Relaxed point defects in AcCsTa2O7 (P4/mmm)

Each is one defect in a periodic cell, named by the atoms that it adds and removes. Nearby atoms may have rearranged, and its site needn't be the most stable one. Unless it was free, the lattice is the bulk crystal's, which may come from another functional.

O in place of one Ta atom (Ac8Cs8O57Ta15, charge -5), loosely relaxed in r2SCAN:
88
Lattice="7.8339 7.8339 0 -7.8339 7.8339 0 0 0 11.5068" pbc="T T T"
Ac 0.084 3.835 0.123
Ac -7.744 7.916 0.126
Ac -4.004 7.918 0.126
Ac -3.999 11.667 0.124
O -0.181 1.958 1.73
O 1.959 4.1 1.724
O -3.737 9.793 1.74
O -5.873 7.657 1.753
O -1.997 3.925 1.911
O -3.907 5.832 1.911
O -0.008 5.919 1.91
O 3.928 5.918 1.908
O -1.918 7.824 1.909
O 5.836 7.824 1.908
O 1.96 7.862 1.885
O 0.028 9.792 1.883
O 3.89 9.794 1.887
O 1.959 11.722 1.882
O -1.916 11.759 1.912
O -0.007 13.667 1.914
Ta -1.945 1.957 2.314
Ta -5.874 5.887 2.319
Ta -1.957 5.875 2.282
Ta 1.96 5.864 2.311
Ta -1.97 9.791 2.317
Ta 1.959 9.793 2.317
Ta -1.957 13.709 2.282
O 1.928 2.051 3.703
O -1.96 5.874 4.082
O 1.961 5.87 4.12
O 5.875 5.874 4.082
O -1.958 9.783 4.125
O 1.958 9.791 4.115
O 5.879 9.783 4.122
O 1.961 13.7 4.128
O -5.866 9.749 5.08
Cs 0.043 3.872 5.638
Cs -7.818 7.84 5.69
Cs -3.92 7.834 5.706
Cs -3.949 11.711 5.653
Cs -3.882 3.933 5.755
Cs -0.016 7.799 5.755
Cs 3.942 7.804 5.757
Cs -0.027 11.771 5.754
O 1.957 9.803 7.27
O -1.954 1.963 7.371
O -5.872 5.874 7.372
O -1.95 5.874 7.393
O 1.962 5.881 7.37
O 5.873 5.878 7.393
O -1.952 9.797 7.37
O -5.88 9.781 7.463
Ta 1.959 9.796 9.072
Ta -1.954 1.96 9.176
Ta -5.874 5.88 9.178
Ta -1.956 5.876 9.195
Ta 1.96 5.875 9.176
Ta 5.876 5.877 9.195
Ta -1.96 9.795 9.175
Ta 1.96 1.961 9.25
O 1.959 7.857 9.467
O 0.021 9.797 9.481
O 3.899 9.795 9.474
O 1.96 11.734 9.479
O -0.023 1.961 9.609
O -1.968 3.918 9.557
O 1.96 3.942 9.595
O -3.915 5.866 9.562
O 0.002 5.889 9.564
O 3.918 5.89 9.564
O -5.875 7.812 9.594
O -1.945 7.835 9.553
O 5.867 7.836 9.556
O -3.892 9.795 9.601
O -1.947 11.753 9.555
O 0.001 13.699 9.561
O -5.871 9.789 11.345
O 1.959 6.042 11.421
O -1.8 9.794 11.424
O 1.962 9.791 11.423
O 5.71 9.794 11.424
O 1.958 13.559 11.428
O -1.957 5.875 11.5
Ac 0.005 7.837 11.466
Ac 3.914 7.837 11.466
Ac 0.005 11.752 11.467
Ac 3.915 11.752 11.467
O -1.955 13.708 11.5

O in place of one Ta atom (Ac8Cs8O57Ta15, charge -7), loosely relaxed in r2SCAN:
88
Lattice="7.8339 7.8339 0 -7.8339 7.8339 0 0 0 11.5068" pbc="T T T"
O -2.043 5.896 0.001
O 5.801 5.864 0.017
Ac -7.711 7.887 0.031
O -1.626 1.922 0.091
Ac 0.092 3.847 0.055
Ac 3.864 3.876 0.112
Ac -3.964 7.887 0.105
O 1.962 4.091 1.722
O -3.708 9.822 1.699
O 3.923 9.853 1.697
O 0 5.937 1.825
O -5.781 7.667 1.759
O 1.941 11.738 1.846
O -0.002 13.75 1.834
O -2.034 3.952 1.87
O -1.924 7.822 1.898
O 5.614 7.788 1.936
O 2.059 7.859 1.908
O -1.831 11.752 1.906
O -3.9 5.826 1.994
O 3.934 5.775 2.03
O 0.077 9.737 1.995
Ta -5.873 5.904 2.313
Ta -1.945 5.86 2.286
Ta 1.962 5.858 2.304
Ta -1.933 9.788 2.3
Ta 2.016 9.803 2.29
Ta -1.946 13.719 2.296
Ta -1.944 1.949 2.354
O -0.045 2.582 2.434
O -0.14 1.113 2.466
O -1.877 5.874 4.082
O 1.854 5.898 4.112
O -1.959 9.778 4.109
O 2.114 9.838 4.085
O 5.502 9.83 4.113
O -1.853 13.683 4.092
O 1.888 13.666 4.117
O -5.961 9.693 4.848
Cs 3.715 3.747 5.408
Cs 0.091 3.707 5.545
Cs 0.049 0.078 5.552
Cs -4.101 7.965 5.607
Cs -3.893 4.029 5.78
Cs 3.931 7.727 5.769
Cs -0.089 7.751 5.824
Cs -0.089 11.76 5.824
O 2.139 9.803 7.341
O -1.859 5.836 7.416
O 1.905 5.871 7.379
O -2.013 9.792 7.4
O 5.68 9.796 7.366
O -1.887 13.714 7.405
O 1.9 13.66 7.361
O -5.344 9.968 7.535
Ta -1.921 1.957 9.146
Ta 2.01 9.794 9.146
Ta -5.851 5.876 9.163
Ta -1.927 5.871 9.215
Ta 1.983 5.874 9.182
Ta -5.812 9.811 9.247
Ta -1.941 9.794 9.203
Ta -1.935 13.708 9.203
O 0.03 1.974 9.27
O 0.049 9.807 9.405
O -3.893 5.868 9.504
O 3.941 5.898 9.519
O -5.844 7.822 9.544
O 1.98 7.846 9.495
O 1.998 11.741 9.53
O -1.939 3.895 9.628
O -1.909 7.829 9.569
O 5.911 7.849 9.599
O -1.928 11.756 9.581
O 1.993 3.952 9.679
O 0.03 5.864 9.684
O 3.967 9.788 9.743
O 0.027 13.709 9.665
O -3.846 9.783 9.859
O 1.766 1.935 11.36
Ac 0.043 7.862 11.447
O 1.85 9.776 11.445
Ac 0.033 11.728 11.444
O 2.055 13.606 11.443
Ac -3.902 3.971 11.458
O 2.073 6.056 11.47
Ac 3.94 7.804 11.457
O -1.648 9.791 11.469

O in place of one Ta atom (Ac8Cs8O57Ta15, charge -4, atomic moments summing to 0.8 μB), loosely relaxed in r2SCAN:
88
Lattice="7.8339 7.8339 0 -7.8339 7.8339 0 0 0 11.5068" pbc="T T T"
Ac 0.068 3.833 0.119
Ac -7.745 7.921 0.14
Ac -4.001 7.915 0.13
Ac -3.995 11.657 0.129
O 1.947 4.098 1.715
O -0.177 1.962 1.756
O -5.873 7.668 1.792
O -3.745 9.782 1.76
O -2 3.927 1.916
O -3.907 5.835 1.911
O -0.014 5.915 1.906
O 3.923 5.91 1.905
O -1.919 7.819 1.905
O 5.837 7.824 1.911
O 1.954 7.856 1.888
O 0.022 9.789 1.873
O 3.889 9.792 1.894
O 1.957 11.726 1.876
O -1.922 11.754 1.917
O -0.007 13.669 1.918
Ta -1.948 1.958 2.329
Ta -5.873 5.886 2.338
Ta -1.959 5.874 2.303
Ta 1.955 5.86 2.319
Ta 5.873 5.872 2.289
Ta -1.973 9.785 2.329
Ta 1.955 9.791 2.312
O 2.037 2.208 3.639
O -1.944 1.953 4.135
O 1.949 5.848 4.123
O -1.959 5.874 4.098
O 5.868 5.873 4.085
O -1.961 9.769 4.134
O 1.948 9.792 4.11
O 1.966 13.698 4.142
O -5.776 9.744 4.953
Cs -3.92 11.744 5.625
Cs -3.895 3.924 5.716
Cs -7.824 7.838 5.66
Cs -0.004 7.813 5.715
Cs 3.938 7.812 5.748
Cs -0.02 11.768 5.745
Cs 0.03 3.888 5.763
Cs -3.895 7.817 5.825
O 1.954 9.81 7.29
O 1.866 1.925 7.432
O -1.95 1.958 7.38
O -1.946 5.868 7.396
O 1.961 5.879 7.374
O 5.872 5.883 7.396
O -1.934 9.793 7.371
O 1.96 13.697 7.378
Ta 1.959 9.795 9.09
Ta -1.955 1.956 9.183
Ta 1.953 1.957 9.224
Ta -5.877 5.877 9.179
Ta -1.957 5.873 9.195
Ta 1.961 5.874 9.176
Ta 5.875 5.876 9.192
Ta -1.959 9.794 9.174
O -3.916 5.863 9.55
O -1.946 7.833 9.547
O 1.958 7.855 9.466
O -3.901 9.79 9.539
O 0.019 9.795 9.489
O 3.899 9.792 9.474
O 1.957 11.734 9.499
O -1.945 11.752 9.547
O -0.025 1.961 9.601
O -1.972 3.916 9.551
O 1.958 3.935 9.573
O 0.001 5.885 9.551
O 3.918 5.889 9.556
O -5.875 7.811 9.57
O 5.861 7.832 9.561
O -0.001 13.694 9.555
O -5.869 9.777 11.321
O 1.955 6.029 11.413
O -1.837 9.794 11.416
O 1.966 9.783 11.432
O 5.725 9.798 11.426
O 1.959 13.593 11.429
O -1.959 5.871 11.489
Ac 0.006 7.841 11.472
Ac 3.91 7.841 11.479
Ac 0.002 11.746 11.48
Ac 3.91 11.743 11.479
O -1.955 13.701 11.502

Ac in place of one O atom (Ac9Cs8O55Ta16, charge +2, atomic moments summing to 0.8 μB), loosely relaxed in r2SCAN:
88
Lattice="7.8339 7.8339 0 -7.8339 7.8339 0 0 0 11.5068" pbc="T T T"
O -1.825 1.997 0.019
O 1.825 1.997 0.019
O -5.814 5.891 0.004
O 5.814 5.891 0.004
O -3.933 9.761 1.823
O 3.932 9.761 1.824
O 0 13.709 1.837
O -1.907 3.94 1.937
O 1.906 3.94 1.939
O -3.882 5.882 1.935
O 0 5.902 1.884
O 3.882 5.883 1.936
O -5.976 7.838 1.899
O -1.95 7.839 1.914
O 1.949 7.839 1.914
O 5.976 7.838 1.898
O -2.004 11.727 1.875
O 2.003 11.727 1.876
O -0.001 9.819 1.993
Ta -1.951 2.021 2.178
Ta 1.95 2.021 2.178
Ta -5.819 5.819 2.166
Ta 5.819 5.819 2.166
Ta -1.962 9.778 2.329
Ta 1.961 9.778 2.328
Ta -1.928 5.911 2.355
Ta 1.928 5.911 2.355
Ac -0.001 15.61 3.84
O -1.639 1.827 3.977
O 1.637 1.827 3.977
O -1.79 13.839 3.987
O 1.789 13.839 3.986
O -1.926 5.908 4.136
O 1.924 5.908 4.136
O -2.05 9.803 4.111
O 2.047 9.802 4.11
Cs -3.917 3.956 5.713
Cs 0 3.969 5.703
Cs 3.918 3.956 5.713
Cs -3.863 7.848 5.73
Cs 3.863 7.848 5.731
Cs 0 7.853 5.736
Cs 0 11.669 5.726
Cs 0 0.045 7.041
O -1.964 5.883 7.345
O 1.964 5.882 7.345
O -2.044 9.84 7.372
O 2.044 9.84 7.373
O -5.738 9.855 7.388
O 5.739 9.854 7.388
O 1.986 13.65 7.402
O -1.985 13.65 7.401
Ta -1.951 5.896 9.125
Ta 1.95 5.896 9.125
Ta -1.996 2.004 9.167
Ta 1.996 2.004 9.168
Ta -5.844 5.85 9.188
Ta 5.844 5.85 9.187
Ta -1.96 9.799 9.151
Ta 1.96 9.799 9.151
O 0 1.947 9.431
O 0 5.903 9.544
O -5.877 7.846 9.531
O -1.978 7.845 9.533
O 1.978 7.845 9.532
O 5.877 7.846 9.531
O 0 9.81 9.477
O -1.955 3.939 9.577
O 1.955 3.939 9.577
O -3.903 5.875 9.566
O 3.903 5.875 9.565
O -1.971 11.75 9.621
O 1.971 11.75 9.621
O 0 13.726 9.566
O -3.917 9.811 9.676
O 3.917 9.811 9.675
Ac 0.001 0.038 11.43
Ac -3.893 3.94 11.476
Ac 3.891 3.94 11.476
Ac 0.001 3.996 11.465
O -1.978 5.896 11.483
O 1.978 5.895 11.483
Ac -3.851 7.825 11.485
Ac 0.001 7.848 11.501
Ac 3.848 7.825 11.485
O -1.871 9.763 11.483
O 1.871 9.763 11.483
Ac 0.001 11.677 11.488
